Relaxed crystal structures

HfTa7Nb8C16 (P-1), relaxed in r2SCAN:
{"group": "P-1", "cell": {"a": 7.088, "b": 7.088, "c": 8.383, "alpha": 65.02, "beta": 75.33, "gamma": 72.51}, "sites": [["Hf", "1a", 0, 0, 0], ["Ta", "1h", 0.5, 0.5, 0.5], ["Ta", "2i", 0.1256, 0.8751, 0.3756], ["Ta", "2i", 0.2509, 0.7503, 0.7497], ["Ta", "2i", 0.3752, 0.6243, 0.1254], ["Nb", "2i", 0.0622, 0.4384, 0.6865], ["Nb", "2i", 0.1887, 0.3117, 0.0628], ["Nb", "2i", 0.3141, 0.187, 0.4368], ["Nb", "2i", 0.4375, 0.0624, 0.8115], ["C", "2i", 0.0295, 0.2164, 0.3449], ["C", "2i", 0.097, 0.6539, 0.0302], ["C", "2i", 0.155, 0.0929, 0.7155], ["C", "2i", 0.2214, 0.5332, 0.4051], ["C", "2i", 0.2835, 0.9644, 0.0966], ["C", "2i", 0.3457, 0.4089, 0.7796], ["C", "2i", 0.4045, 0.8409, 0.4702], ["C", "2i", 0.4712, 0.2839, 0.154]]}

Ta7Nb8TlC16 (P-1), relaxed in r2SCAN:
{"group": "P-1", "cell": {"a": 7.114, "b": 7.117, "c": 8.428, "alpha": 75.36, "beta": 65.04, "gamma": 72.56}, "sites": [["Ta", "1a", 0, 0, 0], ["Ta", "2i", 0.1243, 0.8787, 0.6261], ["Ta", "2i", 0.2462, 0.7554, 0.2476], ["Ta", "2i", 0.3726, 0.6233, 0.8812], ["Nb", "2i", 0.0563, 0.4387, 0.8163], ["Nb", "2i", 0.1968, 0.3065, 0.432], ["Nb", "2i", 0.3112, 0.1805, 0.07], ["Nb", "2i", 0.4338, 0.0674, 0.6976], ["Tl", "1h", 0.5, 0.5, 0.5], ["C", "2i", 0.0338, 0.7215, 0.9041], ["C", "2i", 0.0933, 0.1569, 0.7196], ["C", "2i", 0.1401, 0.6012, 0.5318], ["C", "2i", 0.2172, 0.0264, 0.3484], ["C", "2i", 0.2842, 0.4692, 0.157], ["C", "2i", 0.3404, 0.9051, 0.9702], ["C", "2i", 0.403, 0.3423, 0.7961], ["C", "2i", 0.4604, 0.7942, 0.6019]]}

Ta7Nb8C16Po (P-1), relaxed in r2SCAN:
{"group": "P-1", "cell": {"a": 7.136, "b": 7.139, "c": 8.438, "alpha": 64.98, "beta": 75.35, "gamma": 72.52}, "sites": [["Ta", "1a", 0, 0, 0], ["Ta", "2i", 0.1176, 0.8818, 0.371], ["Ta", "2i", 0.2411, 0.7554, 0.7545], ["Ta", "2i", 0.3743, 0.6268, 0.1163], ["Nb", "2i", 0.0596, 0.4343, 0.6974], ["Nb", "2i", 0.1817, 0.311, 0.0671], ["Nb", "2i", 0.306, 0.1885, 0.4317], ["Nb", "2i", 0.4362, 0.0522, 0.8195], ["C", "2i", 0.0263, 0.2183, 0.3474], ["C", "2i", 0.0946, 0.6594, 0.0298], ["C", "2i", 0.1567, 0.0941, 0.7199], ["C", "2i", 0.2101, 0.5387, 0.4004], ["C", "2i", 0.2783, 0.966, 0.0964], ["C", "2i", 0.3442, 0.4055, 0.7907], ["C", "2i", 0.4007, 0.8528, 0.4698], ["C", "2i", 0.4689, 0.2847, 0.157], ["Po", "1h", 0.5, 0.5, 0.5]]}

Ta7Nb8C16Te (P-1), no spin, relaxed in r2SCAN:
{"group": "P-1", "cell": {"a": 7.118, "b": 7.108, "c": 8.402, "alpha": 75.35, "beta": 64.97, "gamma": 72.46}, "sites": [["Ta", "1a", 0, 0, 0], ["Ta", "2i", 0.1181, 0.8812, 0.6281], ["Ta", "2i", 0.2453, 0.757, 0.2458], ["Ta", "2i", 0.3739, 0.6263, 0.8824], ["Nb", "2i", 0.0533, 0.4361, 0.8184], ["Nb", "2i", 0.1865, 0.3085, 0.4334], ["Nb", "2i", 0.311, 0.1825, 0.0662], ["Nb", "2i", 0.4357, 0.0585, 0.6948], ["Te", "1h", 0.5, 0.5, 0.5], ["C", "2i", 0.0341, 0.7214, 0.9036], ["C", "2i", 0.0944, 0.1561, 0.7193], ["C", "2i", 0.1598, 0.595, 0.5293], ["C", "2i", 0.2185, 0.0274, 0.3461], ["C", "2i", 0.2847, 0.4689, 0.1565], ["C", "2i", 0.3412, 0.9055, 0.9699], ["C", "2i", 0.4087, 0.3476, 0.7798], ["C", "2i", 0.4651, 0.7797, 0.5951]]}

Ta7Nb8IrC16 (P-1), relaxed in r2SCAN:
{"group": "P-1", "cell": {"a": 7.062, "b": 7.065, "c": 8.37, "alpha": 75.29, "beta": 65.11, "gamma": 72.61}, "sites": [["Ta", "1a", 0, 0, 0], ["Ta", "2i", 0.1318, 0.8735, 0.621], ["Ta", "2i", 0.2476, 0.7513, 0.2486], ["Ta", "2i", 0.3741, 0.6211, 0.8784], ["Nb", "2i", 0.0592, 0.44, 0.8134], ["Nb", "2i", 0.205, 0.3132, 0.4353], ["Nb", "2i", 0.3113, 0.1802, 0.0736], ["Nb", "2i", 0.4326, 0.0763, 0.6962], ["Ir", "1h", 0.5, 0.5, 0.5], ["C", "2i", 0.0332, 0.7213, 0.9042], ["C", "2i", 0.0935, 0.1554, 0.718], ["C", "2i", 0.1568, 0.596, 0.5299], ["C", "2i", 0.2155, 0.0298, 0.3466], ["C", "2i", 0.2831, 0.4698, 0.1558], ["C", "2i", 0.3408, 0.905, 0.9694], ["C", "2i", 0.4076, 0.3479, 0.7807], ["C", "2i", 0.4656, 0.7795, 0.5949]]}

Ta7Nb8AuC16 (P-1), no spin, relaxed in r2SCAN:
{"group": "P-1", "cell": {"a": 7.09, "b": 7.09, "c": 8.416, "alpha": 75.42, "beta": 65.14, "gamma": 72.58}, "sites": [["Ta", "1a", 0, 0, 0], ["Ta", "2i", 0.1327, 0.8728, 0.6211], ["Ta", "2i", 0.2459, 0.7496, 0.2491], ["Ta", "2i", 0.3708, 0.6202, 0.8786], ["Nb", "2i", 0.0623, 0.4398, 0.8132], ["Nb", "2i", 0.2064, 0.3129, 0.4361], ["Nb", "2i", 0.3077, 0.1818, 0.0762], ["Nb", "2i", 0.4312, 0.0777, 0.6977], ["Au", "1h", 0.5, 0.5, 0.5], ["C", "2i", 0.0334, 0.7224, 0.904], ["C", "2i", 0.0928, 0.1561, 0.7196], ["C", "2i", 0.1403, 0.6024, 0.5317], ["C", "2i", 0.2168, 0.0268, 0.348], ["C", "2i", 0.2844, 0.4693, 0.1571], ["C", "2i", 0.341, 0.9061, 0.97], ["C", "2i", 0.4027, 0.3403, 0.798], ["C", "2i", 0.4616, 0.7925, 0.6009]]}

Ta7Nb8SnC16 (P-1), no spin, relaxed in r2SCAN:
{"group": "P-1", "cell": {"a": 7.104, "b": 7.1, "c": 8.392, "alpha": 75.38, "beta": 65.03, "gamma": 72.48}, "sites": [["Ta", "1a", 0, 0, 0], ["Ta", "2i", 0.1206, 0.8783, 0.6272], ["Ta", "2i", 0.2467, 0.7564, 0.2464], ["Ta", "2i", 0.3737, 0.6251, 0.8801], ["Nb", "2i", 0.0553, 0.437, 0.8175], ["Nb", "2i", 0.1895, 0.3086, 0.4337], ["Nb", "2i", 0.3113, 0.1823, 0.0661], ["Nb", "2i", 0.4354, 0.0621, 0.6949], ["Sn", "1h", 0.5, 0.5, 0.5], ["C", "2i", 0.0341, 0.7212, 0.9038], ["C", "2i", 0.0937, 0.156, 0.7191], ["C", "2i", 0.1539, 0.5964, 0.5301], ["C", "2i", 0.2175, 0.0276, 0.3473], ["C", "2i", 0.2843, 0.4692, 0.1566], ["C", "2i", 0.3413, 0.9045, 0.9698], ["C", "2i", 0.4067, 0.3457, 0.7849], ["C", "2i", 0.4643, 0.7839, 0.5968]]}

Ta7Nb8C16Sb (P-1), no spin, relaxed in r2SCAN:
{"group": "P-1", "cell": {"a": 7.116, "b": 7.108, "c": 8.397, "alpha": 75.39, "beta": 65, "gamma": 72.43}, "sites": [["Ta", "1a", 0, 0, 0], ["Ta", "2i", 0.1188, 0.8804, 0.6278], ["Ta", "2i", 0.2457, 0.7569, 0.2457], ["Ta", "2i", 0.374, 0.6262, 0.8817], ["Nb", "2i", 0.0535, 0.4362, 0.8181], ["Nb", "2i", 0.188, 0.3083, 0.4337], ["Nb", "2i", 0.3113, 0.1817, 0.0664], ["Nb", "2i", 0.4357, 0.06, 0.6951], ["Sb", "1h", 0.5, 0.5, 0.5], ["C", "2i", 0.0342, 0.7212, 0.9035], ["C", "2i", 0.0943, 0.1561, 0.7192], ["C", "2i", 0.1572, 0.5953, 0.5299], ["C", "2i", 0.2182, 0.0274, 0.3466], ["C", "2i", 0.2847, 0.4687, 0.1567], ["C", "2i", 0.3409, 0.9052, 0.97], ["C", "2i", 0.4077, 0.3468, 0.7819], ["C", "2i", 0.4651, 0.7814, 0.5957]]}

Ta7Nb8C16Bi (P-1), relaxed in r2SCAN:
{"group": "P-1", "cell": {"a": 7.138, "b": 7.141, "c": 8.445, "alpha": 64.99, "beta": 75.36, "gamma": 72.52}, "sites": [["Ta", "1a", 0, 0, 0], ["Ta", "2i", 0.1184, 0.8803, 0.3717], ["Ta", "2i", 0.2421, 0.755, 0.7541], ["Ta", "2i", 0.3749, 0.6268, 0.1169], ["Nb", "2i", 0.0619, 0.4337, 0.6984], ["Nb", "2i", 0.1808, 0.3111, 0.0684], ["Nb", "2i", 0.305, 0.1915, 0.4316], ["Nb", "2i", 0.437, 0.0527, 0.8191], ["C", "2i", 0.0259, 0.2181, 0.3478], ["C", "2i", 0.0945, 0.6598, 0.0295], ["C", "2i", 0.157, 0.0939, 0.7199], ["C", "2i", 0.2067, 0.5394, 0.3987], ["C", "2i", 0.2783, 0.966, 0.0963], ["C", "2i", 0.3429, 0.404, 0.7944], ["C", "2i", 0.3994, 0.8578, 0.4688], ["C", "2i", 0.4687, 0.2847, 0.1572], ["Bi", "1h", 0.5, 0.5, 0.5]]}

Ta7Nb8PbC16 (P-1), relaxed in r2SCAN:
{"group": "P-1", "cell": {"a": 7.131, "b": 7.131, "c": 8.437, "alpha": 65.03, "beta": 75.38, "gamma": 72.51}, "sites": [["Ta", "1a", 0, 0, 0], ["Ta", "2i", 0.1191, 0.8794, 0.3724], ["Ta", "2i", 0.2428, 0.7553, 0.754], ["Ta", "2i", 0.3753, 0.6274, 0.1172], ["Nb", "2i", 0.0642, 0.4332, 0.6989], ["Nb", "2i", 0.1807, 0.3104, 0.0695], ["Nb", "2i", 0.3052, 0.1936, 0.4318], ["Nb", "2i", 0.4378, 0.0527, 0.8184], ["Pb", "1h", 0.5, 0.5, 0.5], ["C", "2i", 0.0258, 0.218, 0.348], ["C", "2i", 0.0945, 0.6597, 0.0295], ["C", "2i", 0.1572, 0.0941, 0.7197], ["C", "2i", 0.2064, 0.5387, 0.3982], ["C", "2i", 0.2784, 0.9658, 0.0964], ["C", "2i", 0.3424, 0.4034, 0.795], ["C", "2i", 0.3996, 0.8584, 0.4681], ["C", "2i", 0.4686, 0.2849, 0.1574]]}

Ta7Nb8PtC16 (P-1), relaxed in r2SCAN:
{"group": "P-1", "cell": {"a": 7.071, "b": 7.073, "c": 8.383, "alpha": 75.37, "beta": 65.15, "gamma": 72.63}, "sites": [["Ta", "1a", 0, 0, 0], ["Ta", "2i", 0.1285, 0.8751, 0.6225], ["Ta", "2i", 0.2475, 0.7525, 0.2472], ["Ta", "2i", 0.3734, 0.6216, 0.8799], ["Nb", "2i", 0.0578, 0.4391, 0.8148], ["Nb", "2i", 0.2054, 0.3112, 0.4349], ["Nb", "2i", 0.3104, 0.1794, 0.0739], ["Nb", "2i", 0.433, 0.0746, 0.6987], ["Pt", "1h", 0.5, 0.5, 0.5], ["C", "2i", 0.0335, 0.7216, 0.9037], ["C", "2i", 0.0946, 0.156, 0.7181], ["C", "2i", 0.155, 0.5966, 0.5304], ["C", "2i", 0.2164, 0.0289, 0.3469], ["C", "2i", 0.2836, 0.4688, 0.1566], ["C", "2i", 0.3406, 0.9052, 0.9699], ["C", "2i", 0.4076, 0.3474, 0.7828], ["C", "2i", 0.4649, 0.7811, 0.5955]]}
